Relaxed structures: amorphous SiO2/HfO2 with an oxide layer of 50% Al and 50% Sr

Each slab has the added oxide between SiO2 below and HfO2 above. Learned potentials melted, quenched and relaxed it. DFT then relaxed only its middle, for up to 12 steps.

A slab (Al4Hf24O106Si24Sr4), relaxed in r2SCAN:
162
Lattice="10.5 0 0 0 10.5 0 0 0 29" pbc="T T F"
O 8.869 8.301 5.368
O 10.175 5.834 5.489
O 0.759 0.532 5.625
O 6.502 7.397 5.615
O 6.655 10.052 5.618
O 0.396 3.266 5.671
O 6.299 2.237 5.754
O 8.28 4 5.769
O 0.887 8.255 5.929
Si 7.415 8.677 6.012
Si 10.03 7.358 6.056
Si 9.808 4.388 6.163
O 5.803 4.938 6.167
Si 6.811 3.659 6.361
Si 0.844 1.93 6.476
Si 6.358 0.833 6.599
Si 0.954 9.727 6.611
Si 6.037 6.415 6.81
O 2.39 1.992 7.039
O 4.859 0.7 7.315
O 2.43 9.941 7.279
O 7.738 0.859 7.497
O 4.779 7.23 7.452
O 9.678 7.114 7.619
O 10.159 9.803 7.633
Si 3.263 0.778 7.749
O 10.222 1.77 7.675
O 7.6 8.695 7.654
O 9.866 4.404 7.778
O 6.827 3.411 7.957
O 7.197 6.24 7.969
Si 9.21 0.554 8.145
Si 8.287 7.394 8.387
O 2.878 5.903 8.519
O 4.265 3.652 8.776
Si 3.914 7.117 8.795
O 1.62 3.593 9.014
Si 0.039 4.005 9.206
O 3.173 0.937 9.32
Si 5.862 3.533 9.285
Si 2.934 4.504 9.319
O 3.153 8.348 9.398
O 9.249 0.402 9.758
O 5.12 6.871 9.938
O 7.945 7.299 9.994
O 9.845 2.869 10.145
O 0.107 5.369 10.103
O 6.53 4.755 10.15
O 5.818 2.295 10.379
Si 6.551 6.348 10.442
Si 2.73 1.38 10.779
O 2.697 5.191 10.82
Si 10.015 1.416 10.887
O 1.175 1.083 10.982
O 3.374 2.823 11.223
Si 1.171 5.418 11.347
O 3.96 0.631 11.716
Si 4.822 2.124 11.683
Sr 3.175 8.543 11.667
O 6.582 6.665 12.011
O 1.059 6.903 12.021
Sr 8.678 9.144 11.995
O 9.381 0.941 12.239
O 0.828 4.225 12.37
O 5.52 2.635 13.009
O 8.943 4.605 13.403
Si 6.165 7.247 13.475
O 4.671 7.857 13.507
Si 0.737 7.246 13.657
O 9.864 8.046 13.724
Si 10.489 4.386 13.78
O 7.271 8.352 13.807
O 2.039 8.126 14.015
O 0.718 5.785 14.378
O 6.211 5.92 14.459
Si 5.658 2.736 14.694
Al 7.816 4.97 14.659
O 0.323 3.244 14.829
Al 3.515 7.889 14.917
O 5.541 1.199 15.103
O 7.042 3.47 15.194
O 4.522 3.8 15.163
O 8.564 6.214 15.559
Hf 8.508 8.124 15.596
O 3.644 6.364 15.687
Al 5.055 5.393 15.799
O 3.851 9.327 15.88
Sr 10.076 1.237 16.009
Al 5.367 10.271 16.029
Sr 2.253 4.109 16.106
O 10.089 9.202 16.139
O 6.731 9.168 16.216
O 5.676 5.421 17.443
O 1.027 2.52 17.559
O 8.601 2.538 17.721
O 5.275 2.714 17.748
O 8.461 7.869 17.742
O 5.123 0.058 17.773
O 1.065 5.254 17.766
O 1.479 10.478 17.761
O 8.563 5.062 17.967
Hf 3.245 9.362 17.991
O 8.576 10.362 18.008
Hf 6.896 3.736 18.142
O 1.854 7.967 18.212
Hf 10.348 9.12 18.189
Hf 10.188 3.844 18.322
Hf 6.793 9.097 18.343
O 4.778 8.049 18.371
Hf 1.527 1.388 19.325
Hf 4.983 1.499 19.327
Hf 5.165 6.33 19.317
Hf 1.445 6.352 19.348
Hf 8.551 1.258 19.447
Hf 8.547 6.487 19.371
O 3.211 2.385 19.501
O 10.243 7.61 19.54
O 6.865 2.438 19.699
O 3.323 5.612 19.738
O 6.85 7.586 19.681
O 10.261 2.45 19.792
O 6.741 5.053 19.814
O 3.302 10.329 19.753
O 10.344 10.393 19.833
O 10.272 5.13 19.933
O 6.773 10.415 19.861
O 1.536 1.065 21.507
O 5.04 1.06 21.506
O 8.544 1.064 21.511
O 1.54 6.316 21.519
O 5.042 6.311 21.516
O 8.547 6.313 21.515
O 1.543 3.788 21.715
O 5.039 3.784 21.704
O 8.545 3.787 21.71
O 1.544 9.035 21.707
O 5.045 9.033 21.701
O 8.548 9.036 21.704
Hf 3.292 4.902 22.002
Hf 6.792 4.902 21.996
Hf 10.294 4.905 22.003
Hf 3.294 10.15 21.986
Hf 6.796 10.151 21.99
Hf 10.295 10.155 21.993
Hf 1.541 2.313 23.097
Hf 5.04 2.313 23.092
Hf 8.542 2.315 23.097
Hf 1.544 7.569 23.102
Hf 5.045 7.567 23.096
Hf 8.547 7.567 23.097
O 3.29 1.02 23.458
O 6.791 1.02 23.463
O 10.292 1.022 23.467
O 3.294 3.462 23.529
O 6.789 3.462 23.519
O 10.291 3.464 23.529
O 3.294 6.274 23.473
O 6.797 6.271 23.467
O 10.293 6.275 23.477
O 3.297 8.716 23.52
O 6.795 8.714 23.518
O 10.295 8.718 23.524

A slab (Al4Hf24O106Si24Sr4), relaxed in r2SCAN:
162
Lattice="10.5 0 0 0 10.5 0 0 0 29" pbc="T T F"
O 4.819 0.511 5.402
O 2.461 5.691 5.565
O 5.513 8.206 5.553
O 10.147 10.12 5.641
O 2.208 0.648 5.729
O 5.112 5.533 5.742
O 7.657 6.452 5.707
O 1.726 8.403 5.668
O 7.354 10.024 5.669
O 3.628 3.132 5.755
O 10.402 6.494 5.935
Si 5.764 9.775 5.997
Si 3.611 1.467 6.078
Si 6.106 6.777 6.145
Si 1.202 9.896 6.148
Si 3.704 4.766 6.168
Si 1.471 6.856 6.203
Si 8.765 9.824 6.486
Si 8.962 6.721 6.677
O 8.879 8.307 7.082
O 5.441 9.821 7.604
O 8.666 0.412 7.676
O 3.866 1.414 7.678
O 8.414 3.063 7.823
O 3.632 4.993 7.788
O 1.766 6.825 7.812
O 6.324 6.992 7.751
O 1.096 9.805 7.752
O 8.94 5.704 7.957
Si 5.03 0.634 8.495
O 6.371 1.542 8.545
Si 7.987 1.631 8.473
Si 3.048 6.274 8.633
Si 8.961 4.293 8.753
O 4.09 7.516 8.832
O 0.04 3.918 9.114
O 0.688 1.377 9.188
Si 5.645 7.293 9.176
Si 1.039 10.292 9.265
Si 0.879 2.794 9.93
O 10.413 9.291 9.867
O 4.698 0.25 9.979
O 8.561 1.458 9.969
O 5.792 5.913 10.018
O 2.426 3.143 10.13
O 7.903 4.324 10.088
O 2.604 5.903 10.104
O 6.248 8.428 10.149
O 2.269 10.16 10.29
Si 6.364 4.622 10.732
O 5.155 3.518 10.771
Si 3.617 0.082 11.176
Si 3.612 3.12 11.263
Si 9.248 1.519 11.4
O 0.008 2.618 11.354
O 8.51 8.348 11.379
Si 9.948 9.066 11.39
Si 6.934 8.711 11.607
O 3.546 1.596 11.809
Sr 2.625 7.477 11.809
O 9.826 0.122 11.98
O 3.842 9.447 12.223
O 6.791 10.197 12.15
O 6.759 5.022 12.296
O 3.122 4.101 12.445
O 0.417 8.341 12.422
O 8.202 2.113 12.452
Sr 9.147 4.306 12.745
O 6.466 7.632 12.735
Al 7.216 0.892 13.331
O 4.529 6.112 13.334
Si 6.165 6.182 13.358
Si 3.354 5.031 13.746
O 1.997 5.921 14.011
O 6.039 1.855 14.17
O 8.34 0.233 14.528
Sr 10.407 9.549 14.477
O 9.54 5.585 14.669
O 6.865 5.952 14.786
O 3.8 4.236 15.011
O 8.714 3.03 15.196
Hf 0.695 5.869 15.6
Si 5.738 2.208 15.693
Al 8.602 1.376 15.824
Hf 8.12 4.699 16.024
O 4.232 1.961 16.191
O 6.172 3.723 16.222
O 0.603 7.811 16.191
O 1.458 4.092 16.252
O 10.252 0.815 16.412
Al 3.196 3.414 16.413
O 6.844 1.249 16.58
O 9.79 5.253 17.231
Sr 6.073 7.99 17.198
O 2.31 2.454 17.838
O 7.997 3.246 17.828
O 3.946 4.388 17.792
O 7.141 5.812 17.785
O 2.317 9.544 17.781
O 7.645 9.674 17.842
Hf 1.062 0.76 17.905
O 1.741 6.068 18.06
Hf 0.804 4.133 18.245
Hf 0.969 7.987 18.163
Al 6.491 0.645 18.27
Hf 6.014 4.084 18.309
O 5.145 10.053 18.563
O 0 2.22 18.808
O 5.475 2.154 18.81
O 4.389 7.489 18.805
O 0.01 9.861 18.901
O 9.703 7.53 18.956
Hf 3.401 5.893 19.395
Hf 8.502 5.975 19.35
Hf 8.641 9.313 19.447
Hf 3.551 9.389 19.408
Hf 3.597 2.67 19.47
Hf 8.743 2.729 19.538
O 9.874 4.499 19.702
O 2.556 0.788 19.838
O 7.673 0.841 19.771
O 2.109 4.175 19.902
O 2.127 7.817 19.942
O 7.331 4.286 19.998
O 4.748 4.435 19.981
O 7.42 7.717 19.966
O 3.35 2.532 21.578
O 8.603 2.533 21.596
O 3.346 6.031 21.577
O 8.598 6.036 21.595
O 3.352 9.546 21.579
O 8.607 9.542 21.596
O 0.821 2.533 21.782
O 6.077 2.535 21.788
O 0.818 6.032 21.779
O 6.072 6.037 21.782
O 0.824 9.534 21.784
O 6.078 9.538 21.787
Hf 1.938 0.785 22.064
Hf 7.192 0.786 22.081
Hf 1.934 4.283 22.062
Hf 7.188 4.285 22.078
Hf 1.933 7.783 22.06
Hf 7.187 7.786 22.079
Hf 4.597 2.534 23.169
Hf 9.855 2.53 23.179
Hf 4.596 6.034 23.166
Hf 9.852 6.031 23.178
Hf 4.6 9.538 23.167
Hf 9.857 9.533 23.179
O 3.307 0.789 23.54
O 3.303 4.286 23.535
O 3.304 7.787 23.529
O 0.504 0.782 23.599
O 5.747 0.785 23.601
O 8.561 0.785 23.558
O 0.5 4.282 23.596
O 5.743 4.287 23.596
O 8.557 4.284 23.552
O 0.5 7.779 23.594
O 5.742 7.785 23.598
O 8.557 7.785 23.552

A slab (Al4Hf24O106Si24Sr4), relaxed in r2SCAN:
162
Lattice="10.5 0 0 0 10.5 0 0 0 29" pbc="T T F"
O 3.666 2.724 5.449
O 3.032 5.545 5.372
O 1.016 7.548 5.407
O 10.329 9.98 5.598
O 8.821 7.913 5.674
O 4.324 0.111 5.834
O 6.169 8.656 5.797
O 1.853 0.997 5.98
O 6.963 6.157 6.037
O 3.54 8.05 6.035
O 9.912 2.078 6.094
Si 3.625 4.202 6.139
Si 2.386 6.914 6.054
Si 10.304 8.427 6.076
Si 3.38 1.358 6.301
Si 7.364 7.682 6.341
Si 0.332 0.782 6.416
Si 4.714 9.126 6.378
O 7.902 3.769 6.526
O 5.187 4.408 6.506
O 10.488 4.592 6.818
Si 6.7 4.818 6.883
Si 9.413 3.357 6.961
O 2.556 3.998 7.362
O 1.871 6.428 7.538
O 10.494 8.426 7.706
Si 1.29 4.928 7.774
O 3.558 1.579 7.908
O 7.48 7.823 7.94
O 0.295 0.471 8.02
O 4.841 9.188 7.98
O 9.469 2.91 8.522
O 6.757 5.049 8.495
Si 10.331 9.633 8.795
O 4.723 3.605 9.122
Si 4.165 2.113 9.277
O 0.88 4.529 9.302
O 8.794 9.696 9.286
Si 7.646 8.538 9.374
Si 4.933 9.819 9.465
O 5.22 0.926 9.656
Si 10.281 3.418 9.806
Si 5.779 4.716 9.777
O 0.871 9.247 9.973
O 6.312 9.184 10.003
O 3.581 9.438 10.257
O 0.362 2.015 10.368
O 3.004 2.104 10.373
O 5.054 5.928 10.453
O 8.099 7.474 10.505
O 9.43 4.192 10.948
O 6.787 4.018 10.963
Si 2.136 9.285 11.018
Si 1.706 1.719 11.208
O 1.836 0.222 11.792
Si 8.096 4.399 11.844
O 2.179 8.02 11.987
Si 7.896 7.529 12.114
O 1.561 2.813 12.374
O 8.14 5.927 12.483
O 6.379 8.033 12.538
Sr 4.164 6.342 12.554
O 4.142 3.643 12.796
O 9.016 8.378 12.868
Sr 0.4 6.852 13.061
O 8.181 3.53 13.219
Si 2.629 3.643 13.236
Sr 5.929 2.32 13.639
O 2.028 5.123 13.565
O 4.827 9.909 13.934
Si 5.842 8.666 13.961
O 2.354 2.931 14.701
Sr 9.162 9.94 14.721
O 5.301 7.38 14.811
O 7.052 9.068 14.946
O 6.353 4.557 15
O 0.941 0.246 15.206
Hf 8.407 4.432 15.151
O 10.398 5.35 15.181
O 3.777 5.093 15.395
O 8.089 6.513 15.544
O 0.502 8.12 15.603
Al 4.452 10.273 15.74
O 5.874 0.945 15.764
Al 1.781 1.668 15.75
O 8.161 2.58 15.836
Hf 1.843 4.683 15.773
O 3.019 9.16 15.774
Si 1.483 9.385 16.031
Si 5.175 4.738 16.087
O 3.346 1.197 16.416
Hf 6.619 7.639 16.409
O 0.953 2.957 16.7
Hf 9.747 6.792 16.731
O 8.595 8.637 16.887
O 5.36 3.34 16.994
Hf 6.903 1.83 17.183
O 8.832 4.879 17.243
O 5.407 5.938 17.208
O 5.26 9.198 17.201
O 3.143 4.039 17.647
O 1.064 5.6 17.571
O 1.118 9.843 17.559
Al 3.888 2.348 17.697
O 8.008 0.395 18.223
O 7.57 6.971 18.427
O 5.13 1.293 18.48
Hf 1.13 3.512 18.662
O 10.175 7.52 18.744
O 2.434 1.94 18.841
Hf 8.403 8.858 18.843
O 7.834 2.875 18.893
Hf 4.342 5.442 18.975
O 3.199 7.067 19.03
Hf 4.815 9.94 18.99
Hf 8.105 4.957 19.057
Hf 1.228 0.345 19.23
O 10.38 1.974 19.247
Hf 1.31 6.536 19.381
Al 8.703 1.421 19.515
O 10.123 4.736 19.712
O 6.162 4.806 19.704
O 2.925 9.839 19.742
O 2.552 4.703 19.807
O 6.532 9.385 19.767
O 9.849 10.005 19.802
O 1.165 0.677 21.38
O 4.672 0.679 21.375
O 8.175 0.673 21.384
O 1.161 5.924 21.38
O 4.671 5.924 21.376
O 8.167 5.923 21.38
O 1.165 3.4 21.569
O 4.668 3.403 21.569
O 8.166 3.396 21.569
O 8.176 8.649 21.571
O 1.17 8.652 21.572
O 4.674 8.654 21.56
Hf 2.916 4.52 21.862
Hf 6.42 4.52 21.863
Hf 9.915 4.519 21.862
Hf 2.923 9.771 21.858
Hf 6.426 9.772 21.858
Hf 9.922 9.772 21.869
Hf 1.168 1.935 22.961
Hf 4.67 1.937 22.958
Hf 8.168 1.935 22.965
Hf 1.167 7.186 22.96
Hf 4.669 7.189 22.953
Hf 8.169 7.184 22.962
O 2.924 0.647 23.326
O 6.42 0.648 23.328
O 9.923 0.646 23.341
O 2.917 5.899 23.326
O 6.42 5.898 23.332
O 9.917 5.895 23.332
O 2.917 3.088 23.389
O 6.417 3.089 23.393
O 9.916 3.087 23.389
O 2.923 8.338 23.383
O 6.417 8.339 23.384
O 9.919 8.337 23.396

A slab (Al4Hf24O106Si24Sr4), relaxed in r2SCAN:
162
Lattice="10.5 0 0 0 10.5 0 0 0 29" pbc="T T F"
O 9.397 2.346 5.335
O 8.346 4.826 5.342
O 0.727 4.237 5.369
Si 9.644 3.925 5.737
O 1.41 1.772 5.805
O 10.32 10.194 5.826
O 6.551 6.678 5.949
O 3.377 3.662 6.013
Si 10.37 1.303 6.121
Si 1.814 3.294 6.215
O 2.364 9.515 6.33
Si 7.235 5.285 6.459
O 6.019 4.172 6.604
O 4.699 8.564 6.554
Si 0.819 9.331 6.781
O 4.219 6.012 6.874
Si 5.361 7.169 6.941
Si 4.443 4.417 6.997
O 0.429 7.787 7.109
O 9.6 4.135 7.324
Si 3.451 9.07 7.458
O 9.992 1.498 7.703
O 1.483 3.366 7.813
O 7.773 5.666 7.968
O 2.749 7.837 8.296
O 0.869 9.965 8.281
Si 0.24 4.218 8.443
O 4.112 3.984 8.521
Si 1.226 7.245 8.458
O 5.928 7.349 8.469
O 4.053 10.207 8.461
O 0.948 5.666 8.554
Si 10.428 0.563 8.956
Si 7.243 6.682 9.127
O 9.037 10.317 9.251
O 6.509 9.741 9.539
O 8.234 7.847 9.681
O 9.98 3.684 9.768
Si 4.999 10.197 9.817
O 0.792 7.76 9.947
Si 3.535 3.725 9.964
O 2.627 2.405 10.098
Si 8.008 9.443 10.108
O 0.557 1.024 10.379
O 5.136 1.175 10.43
O 6.788 5.761 10.377
O 2.626 4.945 10.515
O 4.78 3.6 10.983
O 4.348 9.267 11.021
Si 1.573 1.962 11.238
Si 10.054 4.101 11.338
O 10.217 5.687 11.271
Si 0.558 7.027 11.354
Si 5.403 2.239 11.595
O 8.222 9.892 11.627
O 4.461 6.137 11.788
Si 6.056 6.129 11.768
O 6.95 2.583 11.892
O 0.766 3.218 11.897
Si 3.012 5.498 12.01
O 6.316 7.7 12.106
O 1.935 6.745 12.193
O 10.236 8.069 12.268
Si 5.112 8.793 12.412
O 2.284 1.361 12.542
O 8.973 3.883 12.513
O 6.667 5.137 12.88
Si 7.423 3.69 13.004
O 4.778 1.957 13.057
O 2.968 4.363 13.114
Sr 2.102 9.465 13.138
O 5.926 10.003 13.107
Al 7.664 9.998 13.262
O 4.08 8.274 13.508
Al 3.185 2.697 13.71
Si 9.687 7.906 13.797
O 8.223 8.498 14.046
O 7.318 3.2 14.504
O 9.801 6.438 14.5
O 0.369 8.691 14.633
O 7.736 0.548 14.658
O 1.862 2.571 14.978
Sr 10.267 3.793 15.049
Hf 5.948 1.514 15.056
O 4.363 2.865 15.236
Sr 5.823 8.178 15.331
O 4.795 10.481 15.663
Hf 0.297 7.214 16.147
Al 2.998 2.731 16.274
O 1.171 5.514 16.424
Sr 8.445 0.003 17.115
O 6.265 1.488 17.162
O 9.532 3.876 17.346
O 0.163 8.922 17.336
O 9.379 6.767 17.395
O 6.385 9.203 17.401
O 10.434 1.289 17.52
O 2.976 1.438 17.5
O 3.229 4.028 17.472
O 6.464 6.564 17.543
O 6.517 4.053 17.623
O 3.033 9.343 17.581
O 3.251 6.504 17.732
Hf 4.829 10.458 17.734
Hf 8.168 5.165 18.041
Al 1.84 5.267 18.043
Hf 4.899 5.255 18.106
Hf 1.38 10.468 18.066
Hf 9.989 2.662 18.979
O 1.319 3.808 19.019
Hf 6.595 2.546 19.053
Hf 10.001 7.908 19.148
Hf 6.615 7.994 19.08
O 8.387 9.019 19.144
Hf 3.066 2.668 19.204
Hf 3.086 7.964 19.153
O 1.271 6.48 19.34
O 4.832 9.043 19.341
O 8.273 1.351 19.371
O 4.831 1.251 19.454
O 4.791 3.795 19.486
O 8.265 3.832 19.521
O 1.301 9.078 19.548
O 1.424 1.294 19.626
O 4.9 6.525 19.644
O 8.302 6.508 19.618
O 3.074 2.4 21.223
O 6.574 2.402 21.224
O 10.068 2.404 21.225
O 3.074 7.652 21.235
O 6.575 7.654 21.236
O 10.067 7.656 21.237
O 3.076 5.127 21.427
O 6.578 5.127 21.428
O 10.076 5.129 21.431
O 3.076 10.373 21.42
O 6.577 10.374 21.424
O 10.075 10.376 21.424
Hf 1.326 0.989 21.706
Hf 4.827 0.988 21.706
Hf 8.325 0.992 21.709
Hf 1.326 6.242 21.72
Hf 4.828 6.24 21.72
Hf 8.326 6.245 21.723
Hf 3.076 3.651 22.809
Hf 6.577 3.651 22.811
Hf 10.076 3.653 22.812
Hf 3.076 8.907 22.815
Hf 6.576 8.906 22.818
Hf 10.075 8.909 22.819
O 1.325 2.359 23.177
O 4.826 2.358 23.178
O 8.324 2.359 23.184
O 1.329 4.799 23.243
O 4.826 4.798 23.242
O 8.328 4.8 23.244
O 1.323 7.612 23.19
O 4.825 7.612 23.192
O 8.323 7.613 23.198
O 1.327 10.054 23.237
O 4.825 10.054 23.238
O 8.326 10.056 23.24

A slab (Al4Hf24O106Si24Sr4), relaxed in r2SCAN:
162
Lattice="10.5 0 0 0 10.5 0 0 0 29" pbc="T T F"
O 6.332 1.3 5.336
O 9.19 0.723 5.357
O 3.861 0.31 5.5
O 1.359 10.039 5.583
O 3.289 8.157 5.763
O 3.444 5.372 5.916
Si 7.74 1.018 6.11
Si 2.856 9.693 6.145
Si 10.483 0.13 6.228
Si 4.929 1.329 6.19
O 4.402 2.863 6.27
Si 3.821 6.833 6.542
O 5.456 6.79 6.559
O 7.414 4.981 6.829
O 1.947 3.514 6.915
Si 3.469 4.04 6.865
O 8.003 7.577 6.925
O 7.447 10.14 6.892
O 0.426 1.409 7.098
O 7.867 2.301 7.097
O 9.841 3.925 7.063
O 9.927 9.384 7.101
Si 6.879 6.454 7.254
Si 0.567 2.962 7.489
Si 8.284 3.799 7.525
Si 8.409 9.022 7.53
O 5.157 0.792 7.724
O 3.045 9.826 7.776
O 3.082 6.84 8.02
O 3.98 4.497 8.37
O 5.314 8.679 8.544
Si 4.472 10.071 8.549
O 6.716 6.516 8.873
O 0.556 2.949 9.107
O 8.104 3.951 9.117
O 8.279 9.181 9.122
Si 3.29 5.761 9.188
O 3.279 2.481 9.705
Si 5.653 7.481 9.678
O 8.298 1.321 9.768
O 5.977 2.516 9.934
O 4.46 0.186 10.047
O 1.92 5.506 9.989
Si 7.575 2.749 10.106
O 4.363 6.532 10.133
Si 1.724 2.503 10.223
Si 8.609 10.321 10.262
Si 4.588 1.801 10.408
O 10.161 10.005 10.473
O 1.603 1.003 10.793
O 6.16 7.932 11.095
Si 0.921 10.237 11.448
O 8.04 3.277 11.548
O 1.636 3.476 11.492
Si 1.311 5.074 11.486
O 10.115 5.064 11.487
Sr 8.353 7.119 11.632
O 1.614 8.727 11.598
O 7.884 10.003 11.65
O 4.604 1.924 12.008
Si 9.111 4.111 12.444
Sr 3.959 8.107 12.504
O 1.927 5.94 12.646
O 0.479 10.247 13.037
O 5.664 10.167 12.991
O 3.15 10.406 12.998
Si 4.455 0.779 13.157
O 10.14 7.766 13.239
Si 0.995 8.633 13.186
Si 7.26 9.966 13.179
O 9.985 3.072 13.292
O 8.307 5.145 13.373
O 7.582 8.452 13.697
O 7.907 0.571 14.124
O 2.023 8.287 14.337
O 4.458 1.47 14.611
Al 9.029 8.057 14.625
Si 0.016 2.957 14.84
O 1.568 3.269 14.975
Sr 1.112 5.982 15.037
Sr 1.947 0.646 15.117
Al 8.243 5.129 15.245
O 10.135 1.508 15.424
O 9.14 6.595 15.445
Al 8.811 0.394 15.597
O 6.668 4.51 15.641
O 9.662 9.32 15.635
O 9.648 4.051 15.696
O 6.129 10.056 16.038
Al 5.064 0.918 16.122
O 3.796 0.181 17.117
O 8.366 0.135 17.321
O 5.142 2.284 17.277
Hf 6.385 4.02 17.495
O 4.407 4.962 17.495
O 1.1 5.168 17.461
O 8.225 5.22 17.524
O 1.106 10.358 17.509
O 8.072 2.721 17.638
O 1.128 7.868 17.561
O 4.546 7.994 17.637
O 1.062 2.645 17.726
O 8.07 7.997 17.652
Hf 6.362 9.037 17.692
Hf 9.88 9.154 17.819
Hf 9.804 3.915 17.914
Hf 2.695 3.998 17.937
Hf 2.758 9.151 18.02
O 6.246 0.043 18.984
Hf 1.034 1.185 19.104
Hf 4.599 1.292 19.09
Hf 8.047 1.309 19.05
O 6.314 5.352 19.119
Hf 1.039 6.506 19.103
Hf 4.592 6.455 19.073
Hf 8.072 6.506 19.086
O 9.814 0.052 19.327
O 2.994 2.635 19.436
O 2.765 5.331 19.399
O 9.868 5.318 19.388
O 2.842 0.053 19.465
O 9.786 2.574 19.545
O 9.859 7.853 19.5
O 6.279 2.533 19.581
O 2.811 7.824 19.575
O 6.303 7.803 19.551
O 1.081 1.435 21.209
O 4.578 1.436 21.211
O 8.08 1.435 21.21
O 1.082 6.686 21.213
O 4.579 6.685 21.214
O 8.077 6.687 21.214
O 1.079 3.957 21.402
O 4.579 3.957 21.407
O 8.08 3.957 21.405
O 1.079 9.207 21.404
O 4.582 9.21 21.403
O 8.078 9.207 21.407
Hf 2.828 2.839 21.695
Hf 6.329 2.84 21.695
Hf 9.829 2.839 21.694
Hf 2.83 8.09 21.697
Hf 6.328 8.088 21.7
Hf 9.829 8.089 21.699
Hf 1.08 0.174 22.791
Hf 4.581 0.174 22.792
Hf 8.08 0.173 22.793
Hf 1.08 5.423 22.792
Hf 4.579 5.423 22.795
Hf 8.079 5.423 22.793
O 2.828 1.463 23.167
O 6.33 1.457 23.162
O 9.829 1.459 23.163
O 2.826 4.272 23.221
O 6.33 4.268 23.224
O 9.83 4.27 23.222
O 2.829 6.714 23.17
O 6.326 6.708 23.17
O 9.829 6.71 23.167
O 2.831 9.523 23.22
O 6.328 9.517 23.229
O 9.83 9.52 23.225

A slab (Al4Hf24O106Si24Sr4), relaxed in r2SCAN:
162
Lattice="10.5 0 0 0 10.5 0 0 0 29" pbc="T T F"
O 3.067 4.83 5.305
O 5.625 4.54 5.425
O 4.667 7.1 5.374
O 2.52 8.545 5.501
O 5.421 1.825 5.686
O 1.335 2.779 5.715
Si 4.436 5.567 5.819
O 0.04 7.7 5.835
O 4.965 9.688 5.818
O 0.708 10.421 5.758
O 9.241 5.176 5.946
Si 4.02 8.399 6.11
O 3.071 0.876 6.207
O 7.597 3.036 6.184
Si 1.106 8.886 6.218
Si 1.522 1.25 6.321
Si 5.995 3.208 6.29
Si 2.011 4.146 6.347
Si 4.64 0.647 6.452
Si 10.241 6.297 6.613
O 1.077 5.396 6.801
Si 8.636 4.002 6.915
O 4.352 5.691 7.44
O 9.753 3.099 7.656
O 2.792 3.655 7.701
O 3.855 8.33 7.739
O 5.402 3.393 7.814
O 1.316 8.785 7.845
O 1.115 1.322 7.866
O 5.012 0.699 8.036
O 9.558 6.74 8.033
O 7.817 4.798 8.071
Si 4.153 4.334 8.299
Si 10.461 2.067 8.674
Si 2.661 8.774 8.762
Si 8.626 5.834 9.001
Si 4.183 0.772 9.418
O 7.315 6.755 9.391
O 2.999 10.19 9.403
O 9.614 1.103 9.604
O 0.933 3.097 9.637
O 3.446 2.116 9.779
O 3.542 4.569 9.774
O 2.638 7.772 10.051
Si 2.454 3.331 10.17
O 9.181 5.325 10.441
O 5.264 0.508 10.586
Si 6.531 7.166 10.705
O 6.637 8.77 10.805
O 4.964 6.752 10.853
Si 9.858 0.32 11.047
O 10.088 9.265 10.99
Si 3.607 7.53 11.339
Si 5.617 9.769 11.515
O 0.65 1.051 11.786
O 2.438 3.541 11.763
O 8.495 0.714 11.882
O 7.511 3.858 11.936
Si 8.363 5.2 11.878
O 4.244 8.961 11.935
O 7.315 6.507 11.986
O 2.724 6.858 12.505
O 4.873 2.613 12.841
Sr 0.3 8.15 12.851
O 6.248 10.269 12.917
Si 3.351 3.155 13.047
O 9.337 5.559 13.114
Al 6.531 3.101 13.153
Si 7.839 0.271 13.287
Si 1.204 0.876 13.312
O 2.534 1.848 13.631
O 1.777 9.908 13.629
O 7.438 1.718 14.018
O 3.345 4.404 14.036
Al 2.613 5.952 14.033
O 8.512 9.508 13.986
Sr 4.121 0.046 14.268
O 0.03 1.335 14.285
Sr 7.287 7.494 14.489
O 6.668 4.1 14.598
Al 9.892 5.206 14.74
O 1.002 5.875 14.727
O 3.342 6.956 15.283
O 9.474 3.63 15.425
O 5.278 8.804 15.43
Al 10.349 2.108 15.786
O 8.971 6.289 15.841
Hf 7.397 2.903 15.882
Si 4.622 7.515 16.071
O 5.861 1.618 16.337
O 5.798 6.394 16.314
O 8.876 1.478 16.634
O 1.266 1.929 16.801
Sr 1.866 6.237 17.26
O 7.335 4.271 17.698
O 4.12 7.564 17.655
Hf 8.927 5.912 17.751
O 3.598 10.076 17.824
Hf 5.427 0.629 17.946
O 0.037 4.696 17.866
O 3.788 4.862 18.049
O 7.142 9.793 17.978
Hf 2.058 0.919 18.257
Hf 5.465 5.98 18.285
O 0.192 10.347 18.26
Hf 8.742 0.611 18.395
O 10.012 7.454 18.364
O 4.022 1.951 18.613
O 7.362 6.876 18.655
O 6.884 1.658 18.963
O 1.981 7.641 19.329
O 9.238 2.287 19.441
Hf 3.65 8.68 19.444
O 1.747 2.397 19.549
Hf 0.343 8.783 19.547
Hf 7.405 3.45 19.578
Hf 3.523 3.634 19.551
Hf 0.228 3.726 19.567
Hf 6.975 8.603 19.61
O 5.245 7.38 19.827
O 5.547 4.471 19.934
O 8.921 4.822 20.021
O 8.844 9.683 20.024
O 5.396 9.965 19.961
O 2.049 10.089 20.039
O 1.908 4.832 20.091
O 0.19 3.563 21.691
O 3.687 3.562 21.692
O 7.186 3.562 21.69
O 0.188 8.813 21.689
O 3.687 8.812 21.69
O 7.188 8.813 21.687
O 0.19 0.84 21.883
O 3.689 0.84 21.884
O 7.188 0.839 21.883
O 0.189 6.09 21.884
O 3.688 6.088 21.887
O 7.189 6.089 21.883
Hf 1.938 4.976 22.176
Hf 5.438 4.975 22.175
Hf 8.939 4.976 22.174
Hf 1.938 10.227 22.174
Hf 5.438 10.226 22.173
Hf 8.939 10.227 22.172
Hf 0.189 2.312 23.273
Hf 3.689 2.311 23.274
Hf 7.189 2.311 23.274
Hf 0.189 7.563 23.274
Hf 3.69 7.562 23.274
Hf 7.189 7.562 23.271
O 5.438 3.607 23.649
O 8.938 3.605 23.647
O 1.936 8.857 23.647
O 5.439 8.857 23.646
O 8.937 8.856 23.644
O 1.939 1.164 23.698
O 5.439 1.166 23.698
O 8.938 1.164 23.697
O 1.936 3.606 23.65
O 1.938 6.415 23.699
O 5.44 6.417 23.697
O 8.939 6.415 23.698
